Relaxed structures from a DFT study of CH3C(C)O adsorbed on Cu(111)

They can include metastable forms and reference structures, such as a clean host or a free molecule. Learned potentials proposed many of the starting structures, and made any amorphous part.

A slab (C3Cu64H3O), relaxed in rev-vdW-DF2 with the first 32 atoms held:
71
Lattice="10.2041 0 0 -5.102 8.837 0 0 0 25" pbc="T T F"
Cu 1.276 0.736 6
Cu 3.826 0.736 6
Cu 6.378 0.736 6
Cu 8.929 0.736 6
Cu 0 2.946 6
Cu 2.551 2.946 6
Cu 5.102 2.946 6
Cu 7.653 2.946 6
Cu -1.276 5.155 6
Cu 1.275 5.155 6
Cu 3.826 5.155 6
Cu 6.378 5.155 6
Cu -2.551 7.364 6
Cu 0 7.364 6
Cu 2.551 7.364 6
Cu 5.102 7.364 6
Cu 0 0 8.083
Cu 2.551 0 8.083
Cu 5.102 0 8.083
Cu 7.653 0 8.083
Cu -1.276 2.209 8.083
Cu 1.275 2.209 8.083
Cu 3.826 2.209 8.083
Cu 6.378 2.209 8.083
Cu -2.551 4.418 8.083
Cu 0 4.418 8.083
Cu 2.551 4.418 8.083
Cu 5.102 4.418 8.083
Cu -3.827 6.628 8.083
Cu -1.276 6.628 8.083
Cu 1.276 6.628 8.083
Cu 3.826 6.628 8.083
Cu -0.035 1.477 10.132
Cu -1.312 3.708 10.133
Cu 6.344 3.699 10.146
Cu -0.041 5.91 10.133
Cu 2.531 5.921 10.132
Cu 5.089 5.903 10.14
Cu -3.843 8.107 10.14
Cu -1.307 8.122 10.146
Cu 3.813 8.109 10.126
Cu 2.515 1.519 10.188
Cu 5.069 1.492 10.153
Cu 7.628 1.49 10.151
Cu 1.247 3.699 10.179
Cu 3.769 3.691 10.188
Cu -2.542 5.886 10.199
Cu 1.249 8.114 10.152
Cu 1.234 0.713 12.19
Cu 8.872 0.719 12.188
Cu 3.781 0.764 12.216
Cu 6.33 0.765 12.216
Cu -0.12 2.856 12.162
Cu 7.57 2.949 12.198
Cu 5.056 2.972 12.216
Cu 3.827 5.204 12.19
Cu 6.361 5.173 12.222
Cu 1.296 5.306 12.162
Cu -2.574 7.371 12.222
Cu -0.044 7.436 12.198
Cu 2.539 7.424 12.188
Cu 5.08 7.378 12.211
Cu 2.491 2.981 12.407
Cu -1.271 5.154 12.419
C 0.209 4.301 13.378
O 2.024 3.25 14.44
C 0.923 3.888 14.543
C 0.386 4.178 15.916
H -0.454 4.883 15.884
H 0.044 3.233 16.367
H 1.193 4.575 16.548

A slab (C3Cu64H3O), relaxed in rev-vdW-DF2 with the first 32 atoms held:
71
Lattice="10.2041 0 0 -5.102 8.837 0 0 0 25" pbc="T T F"
Cu 1.276 0.736 6
Cu 3.826 0.736 6
Cu 6.378 0.736 6
Cu 8.929 0.736 6
Cu 0 2.946 6
Cu 2.551 2.946 6
Cu 5.102 2.946 6
Cu 7.653 2.946 6
Cu -1.276 5.155 6
Cu 1.275 5.155 6
Cu 3.826 5.155 6
Cu 6.378 5.155 6
Cu -2.551 7.364 6
Cu 0 7.364 6
Cu 2.551 7.364 6
Cu 5.102 7.364 6
Cu 0 0 8.083
Cu 2.551 0 8.083
Cu 5.102 0 8.083
Cu 7.653 0 8.083
Cu -1.276 2.209 8.083
Cu 1.275 2.209 8.083
Cu 3.826 2.209 8.083
Cu 6.378 2.209 8.083
Cu -2.551 4.418 8.083
Cu 0 4.418 8.083
Cu 2.551 4.418 8.083
Cu 5.102 4.418 8.083
Cu -3.827 6.628 8.083
Cu -1.276 6.628 8.083
Cu 1.276 6.628 8.083
Cu 3.826 6.628 8.083
Cu -0.021 1.496 10.133
Cu 2.521 1.507 10.129
Cu 5.07 1.49 10.133
Cu 1.249 3.714 10.134
Cu 3.793 3.716 10.139
Cu -0.029 5.903 10.149
Cu 5.074 5.9 10.148
Cu -3.858 8.119 10.147
Cu -1.297 8.118 10.149
Cu 1.255 8.102 10.136
Cu 3.795 8.103 10.128
Cu 7.626 1.492 10.183
Cu -1.324 3.684 10.19
Cu 6.375 3.678 10.193
Cu -2.58 5.9 10.15
Cu 2.518 5.947 10.198
Cu 6.216 0.744 12.174
Cu 9.015 0.75 12.156
Cu 1.275 0.763 12.186
Cu 3.749 0.762 12.189
Cu 0.006 2.988 12.192
Cu 2.512 2.984 12.211
Cu 5.02 2.985 12.191
Cu -1.316 5.166 12.21
Cu 1.241 5.192 12.214
Cu 3.78 5.195 12.219
Cu 6.343 5.168 12.212
Cu -2.588 7.376 12.213
Cu -0.072 7.35 12.2
Cu 5.096 7.355 12.196
Cu 7.617 2.948 12.417
Cu 2.51 7.408 12.421
C 7.626 0.259 13.393
O 7.623 2.386 14.41
C 7.644 1.11 14.533
C 7.695 0.537 15.921
H 2.586 8.278 15.912
H 8.606 0.895 16.425
H 6.834 0.909 16.495

A slab (C3Cu64H3O), relaxed in rev-vdW-DF2 with the first 32 atoms held:
71
Lattice="10.2041 0 0 -5.102 8.837 0 0 0 25" pbc="T T F"
Cu 1.276 0.736 6
Cu 3.826 0.736 6
Cu 6.378 0.736 6
Cu 8.929 0.736 6
Cu 0 2.946 6
Cu 2.551 2.946 6
Cu 5.102 2.946 6
Cu 7.653 2.946 6
Cu -1.276 5.155 6
Cu 1.275 5.155 6
Cu 3.826 5.155 6
Cu 6.378 5.155 6
Cu -2.551 7.364 6
Cu 0 7.364 6
Cu 2.551 7.364 6
Cu 5.102 7.364 6
Cu 0 0 8.083
Cu 2.551 0 8.083
Cu 5.102 0 8.083
Cu 7.653 0 8.083
Cu -1.276 2.209 8.083
Cu 1.275 2.209 8.083
Cu 3.826 2.209 8.083
Cu 6.378 2.209 8.083
Cu -2.551 4.418 8.083
Cu 0 4.418 8.083
Cu 2.551 4.418 8.083
Cu 5.102 4.418 8.083
Cu -3.827 6.628 8.083
Cu -1.276 6.628 8.083
Cu 1.276 6.628 8.083
Cu 3.826 6.628 8.083
Cu 2.512 1.482 10.143
Cu 5.066 1.498 10.12
Cu -1.3 3.706 10.147
Cu 1.233 3.697 10.14
Cu 3.785 3.691 10.129
Cu 6.354 3.702 10.148
Cu 2.523 5.891 10.121
Cu 5.077 5.908 10.146
Cu -3.844 8.119 10.146
Cu 1.25 8.118 10.124
Cu -0.063 1.472 10.19
Cu 7.635 1.488 10.184
Cu -2.571 5.913 10.152
Cu -0.022 5.936 10.188
Cu -1.268 8.11 10.187
Cu 3.797 8.128 10.177
Cu 1.23 0.751 12.208
Cu 3.743 0.781 12.206
Cu 6.26 0.853 12.165
Cu -0.05 2.967 12.204
Cu 2.502 2.964 12.203
Cu 5.049 3.002 12.183
Cu 7.618 3.018 12.197
Cu 1.232 5.127 12.205
Cu 3.808 5.149 12.186
Cu -1.3 5.199 12.214
Cu 6.352 5.186 12.221
Cu 2.544 7.279 12.159
Cu -2.559 7.387 12.22
Cu 5.105 7.365 12.191
Cu 8.881 0.751 12.418
Cu -0.012 7.394 12.466
C 1.469 8.264 13.41
O 8.418 0.484 14.417
C 2.197 8.707 14.547
H 0.707 7.959 15.927
C 1.676 8.473 15.937
H 6.68 0.603 16.453
H 2.407 7.871 16.497

A slab (C3Cu64H3O), relaxed in rev-vdW-DF2 with the first 32 atoms held:
71
Lattice="10.2041 0 0 -5.102 8.837 0 0 0 25" pbc="T T F"
Cu 1.276 0.736 6
Cu 3.826 0.736 6
Cu 6.378 0.736 6
Cu 8.929 0.736 6
Cu 0 2.946 6
Cu 2.551 2.946 6
Cu 5.102 2.946 6
Cu 7.653 2.946 6
Cu -1.276 5.155 6
Cu 1.275 5.155 6
Cu 3.826 5.155 6
Cu 6.378 5.155 6
Cu -2.551 7.364 6
Cu 0 7.364 6
Cu 2.551 7.364 6
Cu 5.102 7.364 6
Cu 0 0 8.083
Cu 2.551 0 8.083
Cu 5.102 0 8.083
Cu 7.653 0 8.083
Cu -1.276 2.209 8.083
Cu 1.275 2.209 8.083
Cu 3.826 2.209 8.083
Cu 6.378 2.209 8.083
Cu -2.551 4.418 8.083
Cu 0 4.418 8.083
Cu 2.551 4.418 8.083
Cu 5.102 4.418 8.083
Cu -3.827 6.628 8.083
Cu -1.276 6.628 8.083
Cu 1.276 6.628 8.083
Cu 3.826 6.628 8.083
Cu -0.021 1.496 10.133
Cu 2.521 1.507 10.129
Cu 5.07 1.49 10.133
Cu 1.248 3.714 10.134
Cu 3.793 3.716 10.139
Cu -0.029 5.903 10.149
Cu 5.073 5.9 10.148
Cu -3.858 8.119 10.147
Cu -1.298 8.117 10.149
Cu 1.254 8.101 10.136
Cu 3.795 8.103 10.128
Cu 7.625 1.492 10.183
Cu -1.324 3.684 10.19
Cu 6.374 3.678 10.193
Cu -2.58 5.9 10.15
Cu 2.517 5.947 10.198
Cu 6.216 0.744 12.174
Cu 1.275 0.763 12.185
Cu 3.749 0.762 12.189
Cu 9.015 0.75 12.155
Cu 0.006 2.988 12.192
Cu 2.512 2.984 12.211
Cu 5.02 2.985 12.191
Cu -1.316 5.165 12.21
Cu 1.241 5.192 12.214
Cu 3.78 5.195 12.22
Cu 6.342 5.168 12.212
Cu -0.072 7.35 12.2
Cu -2.589 7.376 12.213
Cu 5.096 7.355 12.197
Cu 7.615 2.947 12.418
Cu 2.509 7.408 12.42
C 7.627 0.258 13.392
O 7.624 2.384 14.412
C 7.655 1.108 14.533
C 7.725 0.532 15.92
H 2.668 8.274 15.904
H 8.611 0.934 16.433
H 6.839 0.856 16.487

A slab (C3Cu64H3O), relaxed in rev-vdW-DF2 with the first 32 atoms held:
71
Lattice="10.2041 0 0 -5.102 8.837 0 0 0 25" pbc="T T F"
Cu 1.276 0.736 6
Cu 3.826 0.736 6
Cu 6.378 0.736 6
Cu 8.929 0.736 6
Cu 0 2.946 6
Cu 2.551 2.946 6
Cu 5.102 2.946 6
Cu 7.653 2.946 6
Cu -1.276 5.155 6
Cu 1.275 5.155 6
Cu 3.826 5.155 6
Cu 6.378 5.155 6
Cu -2.551 7.364 6
Cu 0 7.364 6
Cu 2.551 7.364 6
Cu 5.102 7.364 6
Cu 0 0 8.083
Cu 2.551 0 8.083
Cu 5.102 0 8.083
Cu 7.653 0 8.083
Cu -1.276 2.209 8.083
Cu 1.275 2.209 8.083
Cu 3.826 2.209 8.083
Cu 6.378 2.209 8.083
Cu -2.551 4.418 8.083
Cu 0 4.418 8.083
Cu 2.551 4.418 8.083
Cu 5.102 4.418 8.083
Cu -3.827 6.628 8.083
Cu -1.276 6.628 8.083
Cu 1.276 6.628 8.083
Cu 3.826 6.628 8.083
Cu -0.014 1.484 10.14
Cu 5.061 1.492 10.133
Cu 7.632 1.502 10.132
Cu -1.29 3.69 10.126
Cu 1.259 3.688 10.14
Cu 3.795 3.703 10.146
Cu -0.036 5.895 10.132
Cu -3.861 8.117 10.146
Cu -1.313 8.127 10.133
Cu 2.56 1.468 10.199
Cu 6.35 3.695 10.152
Cu -2.576 5.908 10.152
Cu 2.515 5.937 10.188
Cu 5.069 5.91 10.153
Cu 1.246 8.117 10.179
Cu 3.769 8.109 10.188
Cu 1.259 0.754 12.222
Cu 8.928 0.785 12.19
Cu 6.396 0.887 12.163
Cu -0.023 2.959 12.211
Cu 2.527 2.951 12.222
Cu 5.057 3.017 12.198
Cu 7.64 3.004 12.188
Cu -1.333 5.136 12.188
Cu 1.233 5.131 12.19
Cu 3.781 5.182 12.216
Cu 6.329 5.183 12.216
Cu -0.121 7.272 12.163
Cu -2.635 7.367 12.198
Cu 5.055 7.39 12.216
Cu 3.83 0.734 12.418
Cu 2.49 7.399 12.407
C 0.206 8.717 13.378
O 2.023 7.668 14.439
C 0.921 8.304 14.542
H 4.529 0.286 15.878
C 0.396 8.612 15.916
H 6.227 0.408 16.444
H 0.301 7.674 16.484
